Hf3Zr3N2 (R32)

This crystal was derived from Hf3N (R-3c; itself a constructed crystal) by making a 1 + 1 superlattice of Hf and Zr (0001) planes.

Structure relaxed by r2SCAN in the program VASP. Relaxed separately: PBEsol (Quantum ESPRESSO) and the machine-learned potential SevenNet-l3i5.

Computing times, on virtual CPUs of a shared Intel Xeon server
Method | k-points | One run
r2SCAN (VASP) | 9×9×9 | not given
r2SCAN (GPAW) | 9×9×9 | 12 min on 8 CPUs
PBEsol (Quantum ESPRESSO) | 9×9×9 | not given
SCAN+rVV10 (VASP) | 9×9×9 | not given
rSCAN (VASP) | 9×9×9 | not given
SevenNet-l3i5 | n/a | under 1 s on 1 CPU
One run is the wall time to compute the 8-atom cell from scratch, at fixed geometry with those k-points, plus any analysis of its bands, orbitals and charges, which differs between methods.

The density of states is a broadened average over interpolated bands, and can be 20% or more from the value at the Fermi level itself.

The crystal is trigonal (R32). Its primitive cell in POSCAR format:
Hf3Zr3N2
1.0
5.6051 0 0
-2.8025 4.8541 0
2.8025 1.618 5.2161
N Zr Hf
2 3 3
Direct
0.9938 0.4969 0.5094
0.0062 0.0031 0.9906
0.1531 0.9031 0.25
0.8469 0.25 0.25
0.5 0.5969 0.25
0.8473 0.0973 0.75
0.1527 0.75 0.75
0.5 0.4027 0.75

Property | Method and value
Formation energy (eV/atom) | r2SCAN gives −1.067, PBEsol gives −1.046, SevenNet-l3i5 gives −0.986
Volume per atom (Å³) | r2SCAN gives 17.74, PBEsol gives 17.29, SevenNet-l3i5 gives 17.97
Bulk modulus (GPa) | SevenNet-l3i5 gives 134
Density of states within 0.4 eV of E_F (states/eV per atom) | r2SCAN gives 0.67, PBEsol gives 0.73

It has no band gap in r2SCAN, and the states at the Fermi level are mainly Zr d and Hf d.

At 0 K, SevenNet-l3i5 finds no imaginary vibration in a supercell of 64 atoms.